Relaxed structures: Fd-3m ZnGa2O4(110) on R-3m B6As(10-11)

1 cell of ZnGa2O4(110) on 2 of B6As(10-11), with [1-10] along [1-210]; the film is strained by +4.2% and +4.2% in the plane and −2.7% along its normal. The learned potential PET-MAD placed the film on the substrate, for up to three pairs of terminations. DFT then relaxed up to 6 Å on each side of the interface, with the rest of the substrate held and the rest of the film rigid, and the same atoms of each slab alone.

The interface (16 As, 96 B, 28 Ga, 56 O and 14 Zn atoms), relaxed in r2SCAN+rVV10:
210
Lattice="-3.5378 5.0061 0 -7.0838 -5.0061 0 0 0 53.76" pbc="T T F"
As -6.36 -0.746 6.931
As -4.587 4.26 6.931
B -7.251 2.381 7.795
B -1.94 2.381 7.795
B -8.611 1.417 7.878
B -3.3 1.417 7.878
B -5.266 -1.924 8.209
B -7.105 0.684 8.21
B -1.794 0.684 8.21
B -3.493 3.082 8.209
B -7.905 -3.062 9.079
B -9.067 -1.422 9.078
B -3.756 -1.422 9.078
B -6.132 1.944 9.079
B -6.189 -3.205 9.162
B -8.625 0.242 9.164
B -3.314 0.242 9.164
B -4.416 1.801 9.162
B -5.207 -1.964 9.977
B -7.126 0.757 9.977
B -1.815 0.757 9.977
B -3.434 3.042 9.977
B -3.649 -2.576 10.439
B -1.876 2.43 10.439
B -5.094 -3.599 10.662
B -3.321 1.407 10.662
As -6.187 -0.618 11.065
As -0.876 -0.618 11.065
As -7.966 -1.876 12.022
As -2.655 -1.876 12.022
B -5.508 -3.893 12.383
B -3.735 1.113 12.383
B -6.973 -4.928 12.636
B -5.2 0.078 12.636
B -7.01 -3.26 13.094
B -8.951 -0.513 13.094
B -3.641 -0.513 13.094
B -5.237 1.746 13.094
B -5.508 -2.73 13.884
B -7.95 0.725 13.884
B -2.639 0.725 13.884
B -3.735 2.276 13.884
B -5.105 -1.017 14.032
B -6.201 0.533 14.032
B -0.89 0.533 14.032
B -3.332 3.989 14.032
B -6.973 -3.234 14.822
B -8.914 -0.487 14.822
B -3.604 -0.487 14.822
B -5.2 1.772 14.822
B -5.414 -3.826 15.28
B -3.641 1.18 15.28
B -6.878 -4.861 15.534
B -5.105 0.145 15.534
As -7.958 -1.871 15.894
As -2.648 -1.871 15.894
As -4.428 -3.129 16.869
As -2.655 1.877 16.869
B -5.508 -0.14 17.229
B -0.198 -0.14 17.229
B -6.973 -1.175 17.483
B -1.662 -1.175 17.483
B -5.414 -1.766 17.941
B -7.01 0.493 17.941
B -1.699 0.493 17.941
B -3.641 3.24 17.941
B -7.281 -3.983 18.731
B -9.723 -0.528 18.731
B -4.412 -0.528 18.731
B -5.508 1.023 18.731
B -6.878 -2.27 18.879
B -7.974 -0.719 18.879
B -2.663 -0.719 18.879
B -5.105 2.736 18.879
B -5.377 -1.74 19.669
B -6.973 0.519 19.669
B -1.662 0.519 19.669
B -3.604 3.266 19.669
B -5.414 -0.073 20.127
B -0.103 -0.073 20.127
B -6.878 -1.108 20.381
B -1.567 -1.108 20.381
As -2.648 1.882 20.72
As -4.412 -3.118 20.759
As -6.182 -4.369 21.701
As -4.441 0.615 21.716
B -2.026 -1.431 22.039
B -7.256 -1.375 22.109
B -8.691 -2.389 22.246
B -3.481 -2.46 22.409
B -7.159 -3.018 22.788
B -3.505 -0.769 22.799
B -8.773 -0.735 22.788
B -5.433 1.959 22.799
B -1.955 -0.254 23.445
B -4.431 3.248 23.445
B -1.571 1.418 23.529
B -2.726 3.052 23.529
B -6.212 -1.796 23.708
B -7.304 -0.25 23.708
B -4.427 -1.928 23.861
B -6.833 1.477 23.861
B -3.341 -0.62 24.522
B -5.238 2.063 24.522
B -7.266 -3.15 24.564
B -8.933 -0.791 24.564
B -7.487 -1.538 24.879
B -1.766 -1.248 24.879
B -1.914 2.4 24.965
B -3.206 -2.266 25.28
As -3.799 1.069 25.628
As -5.857 -4.139 25.682
O -3.263 -2.306 26.682
Ga -1.444 -1.02 26.833
O -6.856 -4.845 27.079
Zn -4.327 -3.058 28.071
Zn -4.034 0.903 28.071
O -2.099 0.175 28.229
O -4.074 2.97 28.229
O -6.202 -2.4 28.27
O -7.872 -0.038 28.27
Ga -7.6 -3.616 28.505
Ga -9.484 -0.95 28.505
Ga -6.686 -0.972 29.408
O -8.618 -2.336 29.46
Ga -1.589 -1.122 29.636
O -5.086 0.159 29.605
O -6.945 -4.908 29.738
O -3.206 -2.265 29.69
O -5.894 -2.077 31.013
Ga -4.175 -1.079 31.018
O -2.453 -0.024 31.041
O -7.464 0.145 31.013
Ga -5.949 1.432 31.018
O -4.381 2.703 31.041
Zn -5.783 -4.086 31.136
Zn -2.489 1.996 31.081
O -3.188 -2.253 32.324
O -5.137 0.122 32.323
Ga -6.818 -1.064 32.443
Ga -1.509 -1.063 32.443
O -6.91 -4.883 32.563
O -8.499 -2.252 32.562
Ga -7.705 -3.567 33.875
Zn -4.204 -2.97 33.876
O -6.123 -2.271 33.876
Ga -9.473 -1.066 33.874
O -7.725 -0.011 33.874
O -2.203 0.142 33.875
Zn -4.124 0.842 33.875
O -4.139 2.889 33.874
O -6.91 -4.884 35.187
O -8.499 -2.253 35.188
Ga -6.819 -1.064 35.307
Ga -1.507 -1.064 35.307
O -3.189 -2.252 35.426
O -5.137 0.123 35.427
Zn -5.897 -4.164 36.739
O -5.912 -2.117 36.739
Ga -4.162 -1.066 36.739
O -2.415 -0.011 36.738
O -7.514 0.142 36.74
Ga -5.932 1.439 36.739
Zn -2.431 2.036 36.74
O -4.351 2.735 36.74
O -3.188 -2.253 38.052
O -5.137 0.122 38.051
Ga -6.818 -1.064 38.171
Ga -1.509 -1.063 38.171
O -6.91 -4.883 38.291
O -8.499 -2.252 38.29
Ga -7.705 -3.567 39.603
Zn -4.204 -2.97 39.604
O -6.123 -2.271 39.604
Ga -9.473 -1.066 39.603
O -7.725 -0.011 39.602
O -2.203 0.142 39.604
Zn -4.124 0.842 39.603
O -4.139 2.889 39.603
O -6.91 -4.884 40.915
O -8.499 -2.253 40.916
Ga -6.819 -1.064 41.035
Ga -1.507 -1.064 41.035
O -3.189 -2.252 41.154
O -5.137 0.123 41.156
Zn -5.807 -4.102 42.393
O -2.445 0.012 42.428
O -4.343 2.698 42.428
O -5.916 -2.098 42.469
Ga -4.199 -1.107 42.454
O -7.493 0.132 42.468
Ga -5.984 1.418 42.455
Zn -2.4 2.058 42.463
O -6.948 -4.908 43.832
O -3.157 -2.232 43.765
Ga -1.527 -1.078 43.783
O -5.149 0.114 43.813
Ga -6.759 -1.025 44.137
O -8.533 -2.278 44.17
Zn -3.904 0.994 44.934
Ga -7.527 -3.637 45.173
Ga -9.48 -0.876 45.171
O -2.175 0.239 45.205
O -4.038 2.875 45.205
O -6.105 -2.425 45.276
O -7.86 0.058 45.278
Zn -7.682 2.075 45.547
Ga -5.112 3.892 46.49
O -3.549 4.997 46.54
O -6.509 2.9 46.857

The strained slab of Fd-3m ZnGa2O4(110) alone (28 Ga, 56 O and 14 Zn atoms), relaxed in r2SCAN+rVV10:
98
Lattice="-3.5378 5.0061 0 -7.0838 -5.0061 0 0 0 33.6" pbc="T T F"
O -2.964 -2.088 6.683
O -7.083 -5.003 6.993
Ga -1.564 -1.102 7.049
Zn -4.127 -2.913 7.995
O -6.091 -2.412 8.273
O -7.848 0.074 8.273
O -2.162 0.243 8.337
O -4.034 2.891 8.337
Ga -7.511 -3.627 8.365
Ga -9.466 -0.859 8.364
Zn -3.879 1.014 8.621
O -8.524 -2.268 9.365
Ga -6.748 -1.013 9.404
O -6.934 -4.898 9.706
O -5.135 0.127 9.729
O -3.148 -2.222 9.776
Ga -1.515 -1.068 9.754
Zn -5.796 -4.093 11.142
O -5.904 -2.088 11.072
Ga -4.187 -1.096 11.086
O -2.432 0.02 11.11
O -7.479 0.141 11.072
Ga -5.97 1.429 11.087
Zn -2.387 2.069 11.074
O -4.333 2.71 11.109
O -3.177 -2.244 12.384
O -5.126 0.132 12.383
Ga -6.807 -1.055 12.503
Ga -1.497 -1.054 12.503
O -6.899 -4.873 12.623
O -8.488 -2.243 12.622
Ga -7.694 -3.557 13.935
Zn -4.193 -2.961 13.936
O -6.112 -2.262 13.936
Ga -9.462 -1.056 13.934
O -7.714 -0.002 13.934
O -2.192 0.151 13.935
Zn -4.113 0.852 13.935
O -4.128 2.898 13.934
O -6.899 -4.874 15.247
O -8.488 -2.244 15.248
Ga -6.808 -1.054 15.367
Ga -1.496 -1.055 15.367
O -3.177 -2.243 15.486
O -5.126 0.133 15.487
Zn -5.886 -4.155 16.799
O -5.901 -2.108 16.799
Ga -4.151 -1.056 16.799
O -2.403 -0.002 16.798
O -7.503 0.151 16.8
Ga -5.921 1.449 16.799
Zn -2.42 2.045 16.8
O -4.339 2.744 16.8
O -3.177 -2.244 18.112
O -5.126 0.132 18.111
Ga -6.807 -1.055 18.231
Ga -1.497 -1.054 18.231
O -6.899 -4.873 18.352
O -8.488 -2.243 18.35
Ga -7.694 -3.557 19.663
Zn -4.193 -2.961 19.664
O -6.112 -2.262 19.664
Ga -9.462 -1.056 19.663
O -7.714 -0.002 19.662
O -2.192 0.151 19.664
Zn -4.113 0.852 19.663
O -4.128 2.898 19.663
O -6.899 -4.874 20.975
O -8.488 -2.244 20.977
Ga -6.808 -1.054 21.095
Ga -1.496 -1.055 21.095
O -3.177 -2.243 21.215
O -5.126 0.133 21.216
Zn -5.795 -4.092 22.453
O -5.904 -2.089 22.529
Ga -4.187 -1.097 22.514
O -2.434 0.022 22.488
O -7.482 0.142 22.528
Ga -5.973 1.428 22.515
Zn -2.389 2.067 22.523
O -4.332 2.708 22.488
O -3.146 -2.222 23.826
Ga -1.516 -1.068 23.843
O -6.937 -4.899 23.892
O -5.138 0.123 23.873
O -8.521 -2.269 24.23
Ga -6.747 -1.016 24.197
Zn -3.893 1.004 24.994
Ga -7.516 -3.628 25.233
Ga -9.469 -0.867 25.231
O -6.094 -2.416 25.336
O -7.849 0.068 25.338
O -2.163 0.248 25.265
O -4.027 2.885 25.265
Zn -7.67 2.084 25.607
Ga -1.563 -1.104 26.55
O 0 0.001 26.6
O -6.498 2.909 26.918
